Relaxed structures: amorphous SiO2/HfO2 with an oxide layer of 75% Pb and 25% Nb

Each slab has the added oxide between SiO2 below and HfO2 above. Learned potentials melted, quenched and relaxed it. DFT then relaxed only its middle, for up to 12 steps.

A slab (Hf24Nb2O107Pb6Si24), relaxed in r2SCAN:
163
Lattice="10.5 0 0 0 10.5 0 0 0 30" pbc="T T F"
O 4.413 2.258 5.378
O 3.94 5.146 5.428
O 2.058 3.404 5.567
O 4.41 7.723 5.682
O 2.868 0.084 5.839
O 1.858 6.798 5.837
O 5.436 10.142 5.769
Si 3.628 3.621 5.912
O 9.622 7.086 5.886
O 7.02 7.79 6.044
Si 4.308 0.776 6.127
O 0.536 1.276 6.075
Si 3.434 6.524 6.164
Si 5.616 8.594 6.333
O 0.703 9.109 6.256
O 10.113 3.799 6.407
Si 0.883 2.815 6.496
O 7.891 5.193 6.517
Si 0.564 7.515 6.514
Si 8.194 6.815 6.637
Si 1.424 10.497 6.575
O 8.135 2.381 7.229
Si 8.693 3.921 7.181
O 3.928 3.719 7.501
O 4.317 1.161 7.718
O 3.536 6.479 7.774
O 5.439 8.671 7.95
O 1.507 2.741 8.012
O 0.491 7.145 8.11
O 1.609 0.13 8.197
O 6.822 0.281 8.246
O 8.406 7.182 8.218
Si 7.302 1.797 8.512
Si 4.563 2.6 8.455
O 6.127 2.892 8.553
O 8.848 4.271 8.741
Si 1.221 1.483 8.999
Si 6.03 9.64 9.1
O 10.135 1.654 9.229
Si 9.74 7.282 9.156
Si 3.584 6.61 9.375
O 5.112 6.762 9.913
O 9.72 8.73 9.918
O 4.05 2.676 9.96
O 2.661 7.836 9.967
O 6.912 8.563 10.008
O 7.788 1.716 10.059
O 3.066 5.276 10.121
O 4.891 10.235 10.083
Si 8.819 4.845 10.237
O 9.894 6.08 10.255
O 1.857 1.521 10.474
O 7.429 5.67 10.535
Si 9.295 1.891 10.585
Si 6.511 7.054 10.625
O 9.281 3.493 11.118
Si 3.101 2.284 11.194
Si 9.891 9.432 11.393
O 9.752 0.594 11.485
Si 2.275 8.056 11.551
Si 4.547 10.206 11.673
Si 3.122 5.18 11.761
O 0.875 8.88 11.837
O 2.577 3.608 11.984
O 3.894 1.153 12.079
O 3.503 9.022 12.094
O 2.214 6.543 12.206
O 6.546 7.407 12.222
O 8.655 8.977 12.347
O 5.983 9.989 12.436
O 4.521 5.295 12.473
Si 7.104 8.818 12.845
Pb 5.599 5.311 14.386
O 7.061 8.816 14.443
Pb 10.308 5.434 14.475
O 0.651 7.28 15.172
Pb 5.095 9.868 15.154
O 4.216 3.619 15.351
O 4.593 6.942 15.529
O 6.088 1.241 15.979
O 8.738 5.753 16.066
Pb 8.178 2.182 16.477
O 0.232 4.268 16.465
Pb 8.121 8.018 16.506
Nb 4.788 2.504 16.653
Hf 1.025 8.18 16.809
O 6.536 3.689 16.863
O 2.821 9.22 16.857
O 10.161 9.67 16.905
O 3.298 1.395 16.99
Hf 4.209 7.663 17.264
O 5.865 9.02 17.309
Pb 2.389 4.471 17.516
Nb 9.615 5.152 17.734
O 2.35 6.805 17.802
O 10.258 7.012 17.975
O 4.647 3.437 18.424
O 8.127 0.957 18.517
O 8.506 3.714 18.495
O 5.03 6.23 18.476
O 7.838 6.172 18.5
Hf 2.914 -0.001 18.557
O 1.093 1.134 18.662
Hf 6.423 4.626 18.671
O 4.863 0.776 18.803
Hf 10.049 10.211 18.849
O 0.717 4.916 18.981
Hf 6.53 10.055 19.095
O 3.912 8.729 19.224
O 1.091 8.906 19.176
O 8.452 8.946 19.169
Hf 1.119 6.828 19.771
Hf 4.575 2.256 20.214
Hf 8.287 2.27 20.238
O 6.463 3.296 20.193
Hf 8.009 7.252 20.215
Hf 1.151 2.365 20.323
O 2.862 3.331 20.254
Hf 4.678 7.213 20.272
O 6.309 8.505 20.341
O 2.919 0.786 20.576
O 9.928 3.267 20.619
O 2.877 6.292 20.636
O 9.828 0.709 20.656
O 6.536 0.784 20.712
O 6.389 5.966 20.677
O 9.839 6.465 20.659
O 1.142 1.978 22.329
O 4.643 1.976 22.327
O 8.144 1.976 22.327
O 1.142 7.229 22.337
O 4.642 7.227 22.331
O 8.147 7.226 22.334
O 1.145 4.703 22.529
O 4.643 4.702 22.528
O 8.146 4.701 22.527
O 8.148 9.949 22.526
O 1.145 9.951 22.526
O 4.645 9.95 22.524
Hf 2.895 0.566 22.812
Hf 6.397 0.564 22.811
Hf 9.896 0.566 22.813
Hf 2.894 5.817 22.82
Hf 6.396 5.815 22.818
Hf 9.895 5.817 22.821
Hf 1.144 3.229 23.915
Hf 4.644 3.227 23.913
Hf 8.145 3.227 23.913
Hf 1.145 8.482 23.919
Hf 4.645 8.48 23.916
Hf 8.147 8.479 23.917
O 2.897 1.935 24.283
O 6.395 1.935 24.281
O 9.892 1.933 24.286
O 2.893 4.375 24.343
O 6.395 4.375 24.341
O 9.895 4.374 24.343
O 2.9 7.186 24.291
O 6.392 7.187 24.286
O 9.893 7.184 24.295
O 2.894 9.628 24.339
O 6.396 9.627 24.338
O 9.897 9.626 24.342

A slab (Hf24Nb2O107Pb6Si24), relaxed in r2SCAN:
163
Lattice="10.5 0 0 0 10.5 0 0 0 30" pbc="T T F"
O 0.461 9.756 5.319
O 0.655 1.933 5.425
O 9.621 7.134 5.515
O 3.019 0.403 5.752
O 9.746 4.379 5.819
Si 1.363 0.512 5.929
Si 9.87 8.713 6.013
O 8.379 9.39 6.003
Si 10.28 2.947 6.41
O 5.738 10.232 6.432
Si 9.252 5.818 6.463
Si 4.124 10.233 6.81
O 8.962 2.128 6.948
O 7.651 5.815 6.868
O 4.944 6.432 6.946
O 3.642 8.702 6.87
Si 7.14 9.61 7.06
O 2.16 6.698 7.409
O 1.25 0.537 7.545
O 0.056 8.493 7.466
Si 3.674 7.267 7.581
O 0.745 3.134 7.725
Si 6.43 6.566 7.66
O 6.796 8.162 7.724
O 10.139 5.967 7.819
Si 0.728 7.141 8.061
O 7.773 0.113 8.173
O 4.055 0.388 8.303
Si 8.644 1.46 8.4
Si 0.999 1.764 8.582
O 10.066 1.329 9.213
O 6.143 5.999 9.182
O 3.961 7.389 9.176
O 7.693 2.389 9.326
O 2.293 1.973 9.526
Si 3.347 0.71 9.701
O 0.853 7.307 9.686
Si 5.042 6.67 10.168
O 2.351 10.047 10.245
O 4.41 0.994 10.874
Si 7.766 2.143 10.934
O 8.149 0.534 11.102
O 4.316 5.561 11.093
O 5.763 7.765 11.129
O 9.52 8.64 11.12
Si 0.346 7.671 11.18
O 9.043 3.013 11.472
O 6.457 2.575 11.723
Si 1.677 10.103 11.732
O 0.242 0.342 11.776
Si 9.273 10.124 11.805
O 0.167 6.291 12.046
Pb 1.576 3.71 12.053
O 1.456 8.524 12.053
Si 4.275 0.584 12.46
O 2.632 0.499 12.708
Si 4.392 5.368 12.735
Si 5.486 8.146 12.689
O 4.705 9.553 12.709
Si 9.101 3.328 13.075
O 5.646 4.44 13.123
O 3.014 4.786 13.305
O 8.798 4.926 13.264
O 4.649 6.897 13.31
O 4.964 1.643 13.435
Si 6.151 2.87 13.425
O 8.843 9.965 13.357
Si 9.896 6.084 13.51
O 0.096 3.018 13.566
O 6.777 8.36 13.595
O 7.842 2.531 13.73
O 9.149 7.445 13.822
Si 8.233 8.712 14.191
O 0.382 5.703 14.717
O 6.006 3.121 15.155
Pb 2.254 7.151 15.382
Pb 0.54 1.186 15.68
Pb 7.039 5.377 15.711
O 8.225 8.967 15.761
O 0.638 8.519 15.893
Pb 7.535 1.837 16.215
O 8.712 3.805 16.292
O 1.167 3.15 16.386
Hf 0.007 4.67 16.599
Pb 4.026 3.36 16.684
Hf 9.672 8.318 17.037
O 1.936 0.526 17.125
O 5.305 5.311 17.133
O 1.625 5.961 17.121
O 9.052 6.37 17.14
O 5.508 1.438 17.503
O 9.691 9.995 18.204
O 0.004 4.711 18.762
O 7.651 2.193 18.862
O 3.5 4.786 18.925
O 3.582 7.301 18.937
O 0.047 7.448 18.906
O 7.084 7.356 18.946
O 3.764 10.119 18.942
Hf 1.983 0.844 18.992
O 3.563 2.142 19.006
O 7.156 4.828 18.964
O 0.037 1.786 19.075
Hf 5.329 5.903 19.074
Hf 1.885 6.027 19.125
O 7.042 10.25 19.072
Nb 5.28 0.745 19.187
Hf 8.771 5.989 19.227
Nb 8.806 0.75 19.37
O 1.669 9.753 20.252
Hf 7.158 3.428 20.448
Hf 3.604 8.615 20.432
Hf 0.104 3.347 20.462
Hf 3.501 3.474 20.509
Hf 0.076 8.585 20.547
Hf 7.014 8.632 20.481
O 5.337 4.465 20.608
O 8.907 4.501 20.734
O 1.739 4.572 20.653
O 5.318 9.735 20.748
O 8.901 9.818 20.722
O 5.492 1.926 20.766
O 1.85 2.038 20.929
O 5.329 7.232 20.898
O 8.842 7.237 20.914
O 1.806 7.276 20.908
O 8.862 1.944 20.997
O 0.099 3.115 22.593
O 3.596 3.116 22.59
O 7.098 3.117 22.591
O 0.102 8.368 22.587
O 3.599 8.367 22.588
O 7.102 8.368 22.587
O 0.098 0.588 22.787
O 3.598 0.589 22.783
O 7.101 0.592 22.785
O 0.096 5.84 22.787
O 3.599 5.84 22.786
O 7.097 5.84 22.785
Hf 1.848 1.704 23.075
Hf 5.349 1.704 23.072
Hf 8.85 1.705 23.076
Hf 1.848 6.953 23.071
Hf 5.348 6.955 23.072
Hf 8.846 6.953 23.073
Hf 0.097 4.367 24.177
Hf 3.598 4.367 24.175
Hf 7.096 4.367 24.175
Hf 0.099 9.615 24.174
Hf 3.598 9.618 24.173
Hf 7.099 9.618 24.173
O 1.848 3.072 24.548
O 5.348 3.071 24.545
O 8.85 3.073 24.548
O 1.848 8.322 24.542
O 5.351 8.323 24.543
O 8.849 8.322 24.544
O 1.849 0.263 24.6
O 5.348 0.264 24.597
O 8.848 0.264 24.602
O 1.848 5.513 24.598
O 5.348 5.513 24.6
O 8.845 5.513 24.601

A slab (Hf24Nb2O107Pb6Si24), relaxed in r2SCAN:
163
Lattice="10.5 0 0 0 10.5 0 0 0 30" pbc="T T F"
O 3.448 8.718 5.327
O 0.634 7.739 5.482
O 6.03 9.548 5.457
O 8.596 8.468 5.816
O 4.009 0.845 5.923
Si 4.506 9.771 6.038
O 7.993 0.663 6.088
Si 2.166 7.961 6.053
O 9.42 3.087 6.207
Si 7.485 9.611 6.23
O 9.349 5.873 6.299
O 2.666 6.396 6.279
O 3.148 3.468 6.391
Si 9.773 7.464 6.371
O 10.472 0.589 6.473
Si 9.185 1.55 6.767
Si 3.411 1.947 6.986
Si 9.834 4.478 7.012
Si 2.521 4.906 6.987
O 0.948 4.583 7.161
O 1.863 9.152 7.167
Si 1.078 0.036 7.529
O 2.069 1.305 7.644
O 4.611 9.432 7.636
O 7.209 9.273 7.793
O 10.144 7.732 7.948
O 4.399 2.02 8.284
O 3.348 5.159 8.345
O 8.902 1.745 8.367
O 9.188 4.302 8.501
Si 5.838 8.989 8.591
O 0.243 10.16 8.868
O 5.655 7.423 8.979
Si 10.342 8.627 9.297
Si 9.261 2.933 9.39
Si 3.899 2.113 9.85
O 0.233 2.488 9.934
Si 3.405 5.051 9.935
O 6.018 9.812 10
O 3.215 3.512 10.224
O 1.05 8.047 10.225
O 9 8.377 10.21
O 2.624 1.204 10.358
O 8.136 3.074 10.532
Si 5.792 6.798 10.478
O 4.801 5.552 10.562
O 2.175 5.775 10.608
O 7.323 6.346 10.713
O 5.165 1.96 10.8
O 10.007 6.014 10.763
Si 1.264 1.849 11.021
Si 0.968 6.665 11.111
Si 8.75 6.99 11.082
O 5.372 7.939 11.59
Si 6.045 9.443 11.59
O 0.758 0.485 11.824
O 8.812 1.125 12.109
Si 8.148 2.605 12.08
O 1.255 3.008 12.168
O 5.197 0.048 12.422
Si 5.257 1.744 12.423
O 7.403 9.354 12.444
O 1.101 6.904 12.678
O 8.819 7.278 12.677
O 6.71 2.415 12.756
Pb 2.723 9.305 12.781
O 9.149 3.61 12.868
Si 10.079 0.603 12.95
O 4.161 2.261 13.404
Si 0.179 3.275 13.382
Si 8.457 8.641 13.465
O 9.773 9.646 13.565
O 0.004 1.749 14.031
O 0.66 4.485 14.276
O 2.895 7.644 14.386
Nb 1.605 6.271 14.515
O 2.9 10.379 14.659
O 6.021 5.842 14.999
O 7.981 8.362 14.966
O 3 5.202 15.346
Pb 5.058 9.272 15.256
Pb 3.504 2.008 15.587
O 0.521 7.03 15.736
Nb 4.648 5.619 16.162
Pb 7.992 6.2 16.171
Pb 1.724 9.173 16.334
O 4.965 0.48 16.634
Pb 8.3 10.119 16.574
O 5.158 3.915 16.722
O 4.84 7.494 16.727
O 10.486 0.153 16.758
O 8.901 8.571 18.106
O 6.569 5.822 18.312
O 9.233 5.627 18.443
O 4.028 5.67 18.362
O 3.976 2.215 18.504
O 1.292 2.334 18.525
O 9.28 2.326 18.462
O 3.836 9.224 18.484
O 6.4 9.229 18.485
O 6.497 2.155 18.574
O 1.209 5.695 18.573
Hf 5.123 0.464 18.72
Hf 0.086 0.688 18.692
O 1.017 9.166 18.712
Hf 5.188 3.851 18.778
Hf 5.104 7.531 18.774
Hf 10.397 7.356 18.927
Hf 10.437 3.979 18.969
O 8.967 0.288 19.868
Hf 7.857 2.139 20.001
Hf 2.626 5.696 20.024
Hf 7.798 5.68 19.999
Hf 7.781 9.109 19.975
Hf 2.648 2.214 20.067
Hf 2.556 9.221 20.073
O 3.705 7.434 20.25
O 3.734 0.453 20.28
O 3.748 3.981 20.271
O 6.478 4.009 20.42
O 8.986 3.957 20.351
O 6.447 7.419 20.433
O 9.005 7.404 20.36
O 6.502 0.403 20.476
O 1.224 0.525 20.466
O 1.219 3.958 20.529
O 1.209 7.405 20.524
O 2.368 2.203 22.159
O 7.618 2.193 22.16
O 2.37 5.691 22.154
O 7.62 5.695 22.157
O 2.37 9.194 22.158
O 7.621 9.189 22.16
O 10.344 5.695 22.347
O 5.093 2.192 22.353
O 10.341 2.197 22.351
O 5.095 5.692 22.35
O 5.094 9.191 22.35
O 10.346 9.198 22.353
Hf 0.958 0.448 22.643
Hf 6.209 0.442 22.644
Hf 0.961 3.946 22.64
Hf 6.209 3.944 22.643
Hf 0.961 7.444 22.638
Hf 6.213 7.442 22.643
Hf 3.624 2.194 23.742
Hf 8.875 2.195 23.743
Hf 3.625 5.692 23.739
Hf 8.878 5.693 23.741
Hf 3.626 9.191 23.741
Hf 8.876 9.192 23.742
O 2.332 0.45 24.112
O 7.581 0.443 24.113
O 2.333 3.95 24.116
O 7.584 3.947 24.113
O 2.334 7.443 24.11
O 7.585 7.444 24.117
O 4.772 0.441 24.166
O 10.022 0.446 24.168
O 4.775 3.943 24.167
O 10.025 3.945 24.166
O 4.774 7.442 24.167
O 10.026 7.443 24.163

A slab (Hf24Nb2O107Pb6Si24), relaxed in r2SCAN:
163
Lattice="10.5 0 0 0 10.5 0 0 0 30" pbc="T T F"
O 6.463 9.793 5.409
O 0.962 0.732 5.462
O 8.982 10.395 5.47
O 8.366 7.775 5.647
O 3.79 0.089 5.69
O 9.45 2.54 5.71
O 7.145 3.904 5.79
O 9.337 5.275 6.02
Si 7.912 9.303 5.988
Si 9.97 1.032 6.07
O 4.889 5.607 6.093
O 4.597 8.189 6.137
Si 5.062 9.721 6.247
Si 2.286 0.317 6.326
O 4.737 3.018 6.333
Si 8.681 3.822 6.357
Si 5.747 4.28 6.524
Si 9.066 6.73 6.702
Si 4.341 6.861 6.998
O 0.046 7.358 7.032
O 1.889 9.407 7.038
O 2.49 1.681 7.2
O 2.732 6.909 7.343
Si 3.699 2.698 7.522
Si 1.471 7.931 7.595
O 7.829 9.237 7.622
O 9.979 0.842 7.686
O 5.452 10.163 7.786
O 8.748 3.639 7.977
O 8.011 6.479 7.961
O 3.157 4.156 8.063
O 6.177 4.528 8.075
O 5.326 6.929 8.307
O 4.516 2.015 8.741
O 0.675 4.201 8.701
Si 6.609 5.971 8.682
Si 6.807 9.943 8.676
O 7.726 0.691 9.194
Si 9.361 0.818 9.178
O 1.246 8.109 9.168
Si 9.717 3.724 9.263
Si 2.158 4.069 9.361
O 9.747 2.22 9.907
O 9.995 10.031 9.944
O 6.2 9.225 10.01
O 2.485 2.621 10.099
O 7.007 6.113 10.234
O 9.394 7.491 10.249
Si 0.124 8.552 10.21
Si 4.048 2.071 10.31
O 9.169 4.77 10.359
O 2.365 5.248 10.428
O 4.533 0.62 10.842
Si 8.549 6.197 10.833
O 3.591 8.772 11
Si 4.987 9.59 11.057
O 4.644 3.113 11.442
O 0.936 8.619 11.613
Si 1.982 5.473 12.012
Si 2.483 8.388 12.142
O 0.434 5.593 12.279
O 8.343 6.528 12.405
O 2.756 6.832 12.47
O 5.681 9.218 12.491
Pb 8.758 8.896 12.799
Si 3.833 3.149 12.896
O 2.672 4.288 12.878
O 3.095 1.72 12.986
O 2.585 9.204 13.513
Pb 5.678 5.945 13.918
Pb 9.628 5.685 14.14
Si 5.75 9.361 14.123
O 4.743 3.527 14.202
O 5.066 0.262 14.51
O 9.897 7.984 14.52
O 7.33 9.329 14.484
Hf 3.035 0.531 14.591
O 0.965 0.358 14.67
O 5.076 8.134 14.936
Pb 0.573 2.593 15.046
O 7.482 6.197 15.141
Pb 6.783 1.747 15.364
Hf 0.949 8.98 15.396
O 2.822 2.212 15.66
O 8.956 1.203 15.907
O 4.323 5.788 15.855
O 1.75 7.197 16.072
O 2.882 9.51 16.089
Hf 3.844 3.855 16.234
Pb 7.938 7.951 16.319
O 1.697 4.576 16.408
Hf 3.731 7.686 16.464
O 5.519 2.893 16.902
O 10.335 9.593 16.925
O 6.309 10.425 17.03
Si 9.875 0.631 17.064
O 0.61 1.735 17.212
Nb 1.347 5.891 17.678
O 10.356 6.998 18.115
O 2.99 6.635 18.191
O 4.611 8.409 18.243
O 3.715 3.943 18.368
O 9.227 4.021 18.434
O 9.314 0.883 18.587
Nb 5.63 10.037 18.631
O 4.111 0.843 18.705
Hf 0.094 2.678 18.942
Hf 5.369 2.81 18.93
O 1.199 4.441 19.04
O 6.565 1.298 19.521
O 6.528 4.254 19.563
O 7.134 9.361 19.567
O 1.825 9.246 19.808
Hf 0.003 7.712 20.017
Hf 3.334 7.721 20.034
O 1.652 2.146 20.115
Hf 8.35 4.409 20.129
Hf 8.239 0.404 20.205
Hf 2.805 0.498 20.189
Hf 2.885 4.282 20.194
O 1.601 6.631 20.261
O 9.274 2.536 20.608
O 4.097 5.91 20.643
O 9.391 6.1 20.62
O 4.171 2.68 20.654
O 4.293 9.515 20.654
O 9.64 9.473 20.669
O 2.978 0.749 22.306
O 8.232 0.755 22.292
O 2.979 4.239 22.313
O 8.232 4.251 22.292
O 2.982 7.737 22.305
O 8.234 7.749 22.289
O 0.256 0.751 22.502
O 5.502 0.751 22.49
O 0.257 4.249 22.505
O 5.504 4.249 22.495
O 5.505 7.747 22.486
O 0.26 7.752 22.497
Hf 4.384 2.499 22.792
Hf 9.641 2.501 22.784
Hf 4.387 5.997 22.791
Hf 9.642 6.001 22.78
Hf 4.389 9.497 22.783
Hf 9.644 9.501 22.781
Hf 1.724 0.747 23.893
Hf 6.972 0.751 23.875
Hf 1.722 4.246 23.897
Hf 6.976 4.251 23.877
Hf 1.724 7.746 23.89
Hf 6.975 7.75 23.872
O 8.263 2.505 24.249
O 8.264 6.005 24.244
O 8.263 9.502 24.242
O 0.572 2.498 24.321
O 3.015 2.491 24.27
O 5.824 2.501 24.311
O 0.571 6.001 24.317
O 3.014 5.995 24.265
O 5.824 6.004 24.311
O 0.573 9.499 24.318
O 3.016 9.492 24.254
O 5.824 9.501 24.305

A slab (Hf24Nb2O107Pb6Si24), relaxed in r2SCAN:
163
Lattice="10.5 0 0 0 10.5 0 0 0 30" pbc="T T F"
O 3.967 4.629 5.297
O 3.258 1.998 5.532
O 1.226 3.705 5.588
O 4.621 7.228 5.629
Si 2.859 3.557 5.891
O 6.643 5.344 5.959
Si 5.016 5.669 6.043
O 9.304 4.615 6.34
O 6.356 9.007 6.294
O 3.869 9.921 6.348
O 9.648 1.973 6.36
O 8.404 7.239 6.397
O 8.76 9.915 6.521
Si 10.417 3.417 6.57
Si 4.815 8.59 6.563
Si 8.084 5.656 6.724
Si 3.644 0.997 6.779
Si 7.81 8.662 6.926
Si 8.967 0.831 7.309
O 5.014 1.647 7.367
O 2.965 3.715 7.503
O 4.716 5.544 7.621
O 2.458 1.23 7.921
O 7.546 1.38 7.867
O 0.539 3.223 8.089
O 4.599 8.04 8.093
O 2.336 6.853 8.277
O 8.011 5.58 8.353
Si 6.07 1.26 8.514
Si 2.073 2.758 8.455
Si 3.93 6.607 8.519
O 9.85 0.458 8.603
O 7.625 8.585 8.559
O 5.637 10.237 8.883
O 10.43 6.488 9.077
O 0.984 8.976 9.168
Si 1.218 7.396 9.308
Si 9.152 5.613 9.473
O 5.97 2.302 9.716
Si 6.723 9.329 9.701
Si 0.254 10.283 9.796
O 2.593 3.204 9.901
O 9.534 4.122 10.055
O 4.029 6.289 10.127
O 1.392 0.827 10.348
O 7.61 10.462 10.489
O 1.622 7.063 10.832
O 8.371 6.015 10.866
O 6.105 8.386 10.873
O 10.117 9.781 11.247
Si 6.097 2.744 11.254
Si 3.227 3.45 11.356
Si 2.96 6.346 11.375
O 4.816 3.66 11.524
Si 8.729 4.454 11.455
O 7.412 3.579 11.565
Si 2.083 0.761 11.838
O 2.625 4.849 11.906
O 2.913 9.876 11.977
Si 7.491 0.411 12.058
O 6.223 1.408 12.184
O 2.95 2.079 12.159
Si 6.258 8.371 12.522
O 3.339 7.257 12.641
O 8.855 1.036 12.655
O 9.582 4.659 12.756
Si 10.089 10.453 12.789
O 7.353 9.532 12.886
O 0.928 0.837 12.959
Pb 9.217 7.115 12.964
O 6.83 7.002 13.108
Si 3.394 8.82 13.141
O 4.989 8.988 13.302
O 10.002 9.431 14.016
O 2.615 9.081 14.505
O 7.182 3.929 14.732
Pb 9.556 4.125 14.991
O 8.91 6.28 15.037
Pb 6.717 6.112 15.32
Pb 0.793 8.093 15.411
O 5.784 1.123 16.051
Pb 2.952 0.544 16.266
O 8.283 1.279 16.408
Hf 6.785 2.919 16.359
O 1.059 1.801 16.546
Nb 6.809 10.24 16.798
O 5.356 9.081 16.971
O 1.12 9.61 17
Hf 10.084 0.725 17.146
O 8.355 3.961 17.143
O 8.517 9.301 17.099
O 5.378 4.009 17.163
Pb 1.521 3.766 18.553
O 9.912 2.152 18.705
O 3.23 10.348 18.676
O 6.737 10.399 18.685
O 6.688 2.436 18.833
O 3.486 5.276 18.76
O 3.436 2.545 18.887
O 3.205 7.825 18.915
O 10.307 7.776 18.936
O 6.71 7.876 19.013
O 10.202 10.248 18.972
Hf 8.437 3.646 19.058
Hf 5.016 3.892 19.134
Hf 1.526 9.117 19.107
Hf 4.897 9.061 19.051
Hf 8.535 8.92 19.185
O 6.918 4.95 19.475
O 9.757 4.952 19.634
Nb 3.245 6.367 20.309
Hf 3.242 1.23 20.376
Hf 6.707 1.178 20.44
O 4.988 0.007 20.515
Hf 10.249 1.169 20.488
Hf 10.436 6.519 20.5
Hf 6.563 6.559 20.511
O 1.536 0.001 20.581
O 1.666 5.374 20.565
O 8.382 10.389 20.624
O 1.414 2.476 20.817
O 4.845 5.338 20.78
O 4.897 7.825 20.833
O 5.044 2.544 20.906
O 8.471 2.503 20.903
O 8.501 7.512 20.855
O 1.577 7.849 20.872
O 3.236 1.38 22.563
O 6.733 1.382 22.561
O 10.231 1.38 22.558
O 3.235 6.63 22.561
O 6.729 6.631 22.563
O 10.234 6.629 22.559
O 3.237 3.907 22.754
O 6.73 3.908 22.756
O 10.235 3.905 22.754
O 3.236 9.157 22.755
O 6.732 9.159 22.753
O 10.234 9.157 22.754
Hf 1.486 2.791 23.041
Hf 4.983 2.79 23.046
Hf 8.482 2.792 23.043
Hf 1.484 8.043 23.04
Hf 4.984 8.04 23.044
Hf 8.483 8.043 23.043
Hf 3.236 0.126 24.146
Hf 6.734 0.128 24.145
Hf 10.235 0.13 24.143
Hf 3.236 5.377 24.145
Hf 6.733 5.376 24.147
Hf 10.235 5.377 24.142
O 1.48 1.423 24.515
O 4.988 1.421 24.521
O 8.486 1.421 24.518
O 1.481 6.671 24.512
O 4.984 6.67 24.519
O 8.485 6.668 24.513
O 1.487 4.229 24.569
O 4.982 4.227 24.576
O 8.483 4.227 24.569
O 1.486 9.481 24.567
O 4.985 9.478 24.572
O 8.483 9.479 24.569

A slab (Hf24Nb2O107Pb6Si24), relaxed in r2SCAN:
163
Lattice="10.5 0 0 0 10.5 0 0 0 30" pbc="T T F"
O 2.502 4.258 5.227
O 5.231 5.897 5.449
O 10.445 3.09 5.646
Si 3.899 4.96 5.877
O 7.493 2.953 6.071
O 7.966 6.501 6.106
Si 1.437 3.488 6.24
O 4.702 3.563 6.204
Si 9.06 3.06 6.586
Si 6.396 6.218 6.593
O 0.376 6.528 6.619
O 3.147 6.063 6.849
O 2.119 2.193 6.904
Si 6.14 3.351 6.954
Si 9.309 6.097 6.989
O 9.16 4.525 7.23
O 5.918 7.503 7.449
O 6.425 4.864 7.53
Si 1.668 5.991 7.54
O 9.197 1.808 7.619
O 1.319 4.409 7.6
O 5.834 2.175 8.023
O 5.696 10.062 8.188
O 3.481 0.656 8.269
O 9.209 6.753 8.437
Si 2.323 1.757 8.457
Si 6.169 8.598 8.609
Si 5.029 0.92 8.688
O 7.749 8.847 8.8
O 0.892 1.212 8.978
O 1.892 6.64 9.019
Si 9.854 1.72 9.102
Si 9.011 8.032 9.383
O 2.897 2.828 9.544
O 10.372 8.934 9.53
O 9.792 3.269 9.595
O 5.522 8.15 10.037
O 9.073 0.867 10.23
O 5.035 1.413 10.226
Si 1.622 6.214 10.61
Si 3.813 2.325 10.797
O 8.682 7.423 10.832
O 0.834 4.836 10.927
Si 0.724 8.991 10.933
O 2.284 9.465 10.992
Si 10.19 3.705 11.089
O 3.014 6.057 11.412
O 0.822 7.419 11.353
O 4.379 3.605 11.562
Si 5.504 8.59 11.598
Si 9.631 0.927 11.788
O 2.95 1.379 11.79
O 0.07 2.301 11.84
O 4.7 9.962 11.812
O 8.944 4.358 11.876
O 0.008 10.036 11.948
Si 3.127 10.303 12.107
O 6.984 8.759 12.235
Si 8.07 7.537 12.308
O 7.224 6.167 12.577
O 4.793 7.519 12.553
Si 3.62 6.465 12.849
O 8.534 0.931 12.92
O 6.554 3.712 13.007
Si 7.818 4.706 12.965
Si 4.924 3.752 13.081
O 9.1 7.746 13.5
O 4.403 5.228 13.595
O 2.975 10.026 13.702
O 2.588 7.112 13.899
O 4.438 2.619 14.059
Pb 5.17 0.639 14.403
O 8.459 4.75 14.454
Pb 10.326 6.213 14.603
Pb 8.763 10.139 14.69
O 0.532 9.141 15.197
Hf 2.672 8.602 15.278
Pb 5.973 6.733 15.516
O 9.223 1.677 15.692
O 4.564 8.338 15.795
Pb 7.636 3.236 15.969
O 4.196 0.995 16.296
O 9.377 7.207 16.541
O 1.741 7.388 16.627
O 1.606 1.938 16.809
Nb 0.175 8.421 16.928
Si 2.846 0.969 17.13
O 2.26 9.91 17.187
Hf 10.181 1.818 17.406
O 9.328 3.76 17.353
O 9.69 10.11 17.365
O 5.905 5.313 17.45
Pb 5.644 10.12 18.292
O 3.38 1.036 18.72
O 8.369 1.414 18.76
O 0.598 3.251 19.135
O 4.027 3.518 19.087
Nb 5.559 4.763 19.144
O 0.584 5.798 19.079
O 0.475 8.584 19.056
O 7.588 8.898 19.133
O 0.531 0.674 19.161
Hf 9.426 4.537 19.225
O 3.846 5.97 19.162
O 3.944 8.842 19.216
O 7.366 3.916 19.282
Hf 9.218 10.08 19.434
Hf 2.208 9.9 19.451
Hf 2.259 4.756 19.58
O 5.811 1.048 20.18
O 5.985 6.234 20.316
O 8.979 6.267 20.293
Hf 7.512 2.198 20.53
Hf 4.056 2.051 20.572
Hf 0.42 7.223 20.613
Hf 4.025 7.425 20.619
Hf 0.544 1.969 20.738
Hf 7.461 7.623 20.67
O 2.337 0.831 20.96
O 9.202 0.899 21.024
O 9.324 3.469 21.011
O 2.181 6.142 21.003
O 2.273 3.401 21.102
O 5.659 3.426 21.095
O 2.164 8.617 21.067
O 9.313 8.68 21.111
O 5.702 8.581 21.191
O 0.49 2.255 22.761
O 3.987 2.255 22.761
O 7.489 2.257 22.76
O 0.491 7.505 22.762
O 3.989 7.505 22.764
O 7.492 7.506 22.763
O 0.496 4.782 22.957
O 3.994 4.782 22.957
O 7.495 4.784 22.954
O 0.494 10.031 22.956
O 3.993 10.031 22.957
O 7.494 10.032 22.954
Hf 2.244 3.667 23.247
Hf 5.744 3.668 23.244
Hf 9.244 3.669 23.244
Hf 2.243 8.917 23.248
Hf 5.743 8.919 23.246
Hf 9.243 8.918 23.247
Hf 0.494 1.004 24.345
Hf 3.994 1.004 24.345
Hf 7.495 1.005 24.343
Hf 0.496 6.253 24.347
Hf 3.996 6.252 24.347
Hf 7.496 6.253 24.346
O 2.24 2.297 24.72
O 5.741 2.298 24.716
O 9.241 2.298 24.716
O 2.241 7.547 24.722
O 5.742 7.548 24.718
O 9.244 7.548 24.72
O 2.247 5.105 24.772
O 5.747 5.106 24.77
O 9.245 5.107 24.77
O 2.245 10.356 24.771
O 5.746 10.357 24.77
O 9.244 10.356 24.77
